Relaxed structures: F-43m GaSb(110) on I4/mmm Nd2O2Te(103)

4 cells of GaSb(110) on 3 of Nd2O2Te(103), with [1-11] along [3-3-1]; the film is strained by +2.3% and −0.7% in the plane and −0.1% along its normal. The learned potential PET-MAD placed the film on the substrate, for up to three pairs of terminations. DFT then relaxed up to 6 Å on each side of the interface, with the rest of the substrate held and the rest of the film rigid, and the same atoms of each slab alone.

The interface (44 Ga, 42 Nd, 42 O, 44 Sb and 21 Te atoms), relaxed in r2SCAN+rVV10:
193
Lattice="-6.0684 -8.8423 0 6.0684 -8.8423 0 0 0 57.6" pbc="T T F"
O -2.021 -13.701 7.062
O 2.025 -13.701 7.062
O 0.002 -4.859 7.062
Nd -0.004 -12.819 7.783
Te -2.028 -9.899 7.759
Te 2.017 -9.899 7.759
Nd -4.047 -7.117 7.776
Nd -0.002 -7.117 7.776
Nd 4.044 -7.117 7.776
Nd -2.027 -3.977 7.783
Nd 2.019 -3.977 7.783
Te -0.006 -1.057 7.759
O 0 -15.043 8.538
O -2.023 -6.2 8.538
O 2.023 -6.2 8.538
O -4.045 -7.539 10.05
O 0.001 -7.539 10.05
O 4.046 -7.539 10.05
Te -2.022 -12.67 10.745
Te 2.023 -12.67 10.745
Nd -4.047 -9.836 10.678
Nd -0.002 -9.836 10.678
Nd 4.044 -9.836 10.678
Te 0.001 -3.827 10.745
Nd 0 -15.515 10.899
Nd -2.023 -6.673 10.899
Nd 2.023 -6.673 10.899
O -2.023 -8.934 11.534
O 2.023 -8.934 11.534
O 0 -0.091 11.534
O -4.046 -10.306 13.053
O 0 -10.306 13.053
O 4.046 -10.306 13.053
Nd 0 -12.542 13.725
Nd -2.023 -3.699 13.725
Nd 2.023 -3.699 13.725
Te -4.046 -6.579 13.789
Te 0 -6.579 13.789
Te 4.046 -6.579 13.789
Nd -2.023 -9.458 13.853
Nd 2.023 -9.458 13.853
Nd 0 -0.616 13.853
O -2.023 -11.694 14.525
O 2.023 -11.694 14.525
O 0 -2.852 14.525
O 0 -13.082 15.996
O -2.023 -4.24 15.996
O 2.023 -4.24 15.996
Nd 0 -15.318 16.667
Te -4.046 -9.355 16.731
Te 0 -9.355 16.731
Te 4.046 -9.355 16.731
Nd -2.023 -6.476 16.667
Nd 2.023 -6.476 16.667
Nd -2.023 -12.235 16.795
Nd 2.023 -12.235 16.795
Nd 0 -3.393 16.795
O -2.023 -14.471 17.467
O 2.023 -14.471 17.467
O 0 -5.628 17.467
O 0 -15.859 18.938
O -2.023 -7.016 18.938
O 2.023 -7.016 18.938
Nd -2.023 -9.252 19.61
Nd 2.023 -9.252 19.61
Nd 0 -0.41 19.61
Te 0 -12.132 19.674
Nd -4.046 -6.169 19.738
Nd 0 -6.169 19.738
Nd 4.046 -6.169 19.738
Te -2.023 -3.289 19.674
Te 2.023 -3.289 19.674
O -4.046 -8.405 20.41
O 0 -8.405 20.41
O 4.046 -8.405 20.41
O 2.009 -9.844 21.85
O -2.021 -9.822 21.866
O -0.007 -0.918 21.924
Nd -0.013 -3.164 22.532
Nd 1.998 -12.052 22.627
Nd -2.026 -12.031 22.613
Te -2.032 -6.005 22.635
Te 2.046 -6.006 22.578
Nd 0.003 -8.956 22.695
Nd -4.007 -8.929 22.687
Nd 3.989 -8.938 22.688
Te 0.028 -15.019 22.955
O -4.049 -11.162 23.357
O -0.002 -11.211 23.421
O 4.008 -11.176 23.351
O -0.057 -3.678 24.807
O -1.992 -12.54 24.92
O 1.976 -12.603 24.998
Te 1.971 -8.799 25.368
Te -2.017 -8.747 25.425
Nd -0.005 -5.928 25.422
Nd -4.08 -11.685 25.622
Nd 4.034 -11.62 25.611
Nd 3.9 -5.935 25.614
Nd -0.028 -11.597 25.72
Nd 1.963 -14.735 25.878
O 1.914 -5.075 26.143
Te -0.035 -0.133 26.179
O -1.851 -5.014 26.548
O -0.103 -13.842 26.791
Sb -2.592 -11.572 28.53
Ga -0.955 -13.788 28.586
Sb 2.991 -11.321 28.6
Ga 4.761 -9.23 28.638
Sb 3.381 -7.002 28.58
Ga -1.825 -4.838 28.558
Sb -3.102 -7.135 28.701
Ga -1.556 -9.226 29
Sb 0.234 -4.801 30.498
Ga -4.196 -11.53 30.702
Ga 1.864 -6.898 30.724
Sb 0.333 -0.488 30.737
Sb 0.402 -13.648 30.831
Sb 0.374 -9.139 30.785
Ga 1.798 -11.393 30.911
Ga -4.324 -7.085 30.973
Ga -1.149 -4.807 32.82
Ga -1.233 -13.651 32.918
Sb -2.722 -11.454 32.905
Ga -1.223 -9.234 32.921
Ga 4.862 -9.247 32.897
Sb 3.354 -7.019 32.91
Sb 3.398 -11.45 32.971
Sb -2.669 -7.015 32.979
Sb 0.324 -13.655 35.066
Ga -4.248 -11.445 35.067
Ga 1.821 -11.445 35.067
Sb -5.744 -9.233 35.066
Sb 0.324 -9.233 35.066
Ga -4.248 -7.024 35.067
Ga 1.821 -7.024 35.067
Sb 0.324 -4.812 35.066
Ga -1.214 -13.655 37.225
Sb -2.71 -11.444 37.225
Sb 3.358 -11.444 37.225
Ga -1.213 -9.234 37.225
Ga 4.855 -9.234 37.225
Sb -2.71 -7.023 37.225
Sb 3.358 -7.023 37.225
Ga -1.214 -4.813 37.225
Sb 0.324 -13.655 39.384
Ga -4.248 -11.445 39.384
Ga 1.821 -11.445 39.384
Sb -5.744 -9.233 39.384
Sb 0.324 -9.233 39.384
Ga -4.248 -7.024 39.384
Ga 1.821 -7.024 39.384
Sb 0.324 -4.812 39.384
Ga -1.214 -13.655 41.542
Sb -2.71 -11.444 41.542
Sb 3.358 -11.444 41.542
Ga -1.213 -9.234 41.542
Ga 4.855 -9.234 41.542
Sb -2.71 -7.023 41.542
Sb 3.358 -7.023 41.542
Ga -1.214 -4.813 41.542
Sb 0.324 -13.655 43.701
Ga -4.248 -11.445 43.701
Ga 1.821 -11.445 43.701
Sb -5.744 -9.233 43.701
Sb 0.324 -9.233 43.701
Ga -4.248 -7.024 43.701
Ga 1.821 -7.024 43.701
Sb 0.324 -4.812 43.701
Ga -1.227 -13.653 45.845
Ga -1.227 -9.232 45.845
Ga 4.842 -9.232 45.845
Ga -1.227 -4.811 45.845
Sb -2.73 -11.441 45.877
Sb 3.338 -11.441 45.877
Sb -2.73 -7.02 45.877
Sb 3.338 -7.02 45.877
Sb 0.342 -13.653 47.99
Sb -5.726 -9.232 47.99
Sb 0.342 -9.232 47.99
Sb 0.342 -4.81 47.99
Ga -4.218 -11.442 48.105
Ga 1.85 -11.442 48.105
Ga -4.218 -7.021 48.105
Ga 1.85 -7.021 48.105
Ga -1.664 -13.656 49.676
Ga -1.664 -9.235 49.676
Ga 4.404 -9.235 49.676
Ga -1.664 -4.814 49.676
Sb -2.917 -11.446 50.435
Sb 3.152 -11.446 50.435
Sb -2.917 -7.025 50.435
Sb 3.152 -7.025 50.435

The strained slab of F-43m GaSb(110) alone (44 Ga and 44 Sb atoms), relaxed in r2SCAN+rVV10:
88
Lattice="-6.0684 -8.8423 0 6.0684 -8.8423 0 0 0 35.84" pbc="T T F"
Sb 3.104 -11.451 6.882
Sb -2.963 -11.449 6.882
Sb -2.965 -7.029 6.881
Sb 3.106 -7.029 6.883
Ga -1.707 -13.66 7.634
Ga -1.707 -9.238 7.635
Ga 4.361 -9.241 7.634
Ga -1.707 -4.819 7.635
Ga -4.258 -11.448 9.217
Ga 1.81 -11.448 9.217
Ga -4.258 -7.027 9.217
Ga 1.811 -7.027 9.217
Sb 0.303 -13.659 9.316
Sb -5.766 -9.238 9.317
Sb 0.303 -9.237 9.317
Sb 0.303 -4.816 9.317
Sb -2.769 -11.448 11.43
Sb 3.299 -11.448 11.429
Sb -2.769 -7.027 11.429
Sb 3.299 -7.027 11.43
Ga -1.267 -13.658 11.466
Ga -1.268 -9.237 11.466
Ga 4.801 -9.237 11.466
Ga -1.268 -4.816 11.466
Sb 0.282 -13.66 13.604
Ga 1.779 -11.45 13.604
Sb -5.786 -9.239 13.604
Sb 0.282 -9.239 13.604
Ga -4.29 -7.029 13.604
Ga 1.779 -7.029 13.604
Sb 0.282 -4.817 13.604
Ga 1.779 -2.608 13.604
Ga -1.255 -13.661 15.763
Sb -2.752 -11.449 15.763
Sb 3.317 -11.449 15.763
Ga -1.255 -9.239 15.763
Ga 4.813 -9.239 15.763
Sb -2.752 -7.028 15.763
Sb 3.317 -7.028 15.763
Ga -1.255 -4.818 15.763
Sb 0.282 -13.66 17.921
Ga 1.779 -11.45 17.922
Sb -5.786 -9.239 17.921
Sb 0.282 -9.239 17.921
Ga -4.29 -7.029 17.922
Ga 1.779 -7.029 17.922
Sb 0.282 -4.817 17.921
Ga 1.779 -2.608 17.922
Ga -1.255 -13.661 20.08
Sb -2.752 -11.449 20.08
Sb 3.317 -11.449 20.08
Ga -1.255 -9.239 20.08
Ga 4.813 -9.239 20.08
Sb -2.752 -7.028 20.08
Sb 3.317 -7.028 20.08
Ga -1.255 -4.818 20.08
Sb 0.282 -13.66 22.239
Ga 1.779 -11.45 22.239
Sb -5.786 -9.239 22.239
Sb 0.282 -9.239 22.239
Ga -4.29 -7.029 22.239
Ga 1.779 -7.029 22.239
Sb 0.282 -4.817 22.239
Ga 1.779 -2.608 22.239
Ga -1.268 -13.658 24.383
Sb -2.772 -11.447 24.414
Sb 3.296 -11.447 24.414
Ga -1.268 -9.237 24.383
Ga 4.8 -9.237 24.383
Sb -2.772 -7.026 24.414
Sb 3.296 -7.026 24.414
Ga -1.268 -4.816 24.383
Sb 0.3 -13.658 26.527
Sb -5.768 -9.237 26.527
Sb 0.3 -9.237 26.527
Sb 0.3 -4.816 26.527
Ga -4.26 -11.447 26.643
Ga 1.808 -11.447 26.643
Ga -4.26 -7.026 26.643
Ga 1.808 -7.026 26.643
Ga -1.706 -13.661 28.214
Ga -1.706 -9.24 28.214
Ga 4.362 -9.24 28.214
Ga -1.706 -4.819 28.214
Sb -2.958 -11.452 28.973
Sb 3.11 -11.452 28.973
Sb -2.958 -7.03 28.973
Sb 3.11 -7.03 28.973
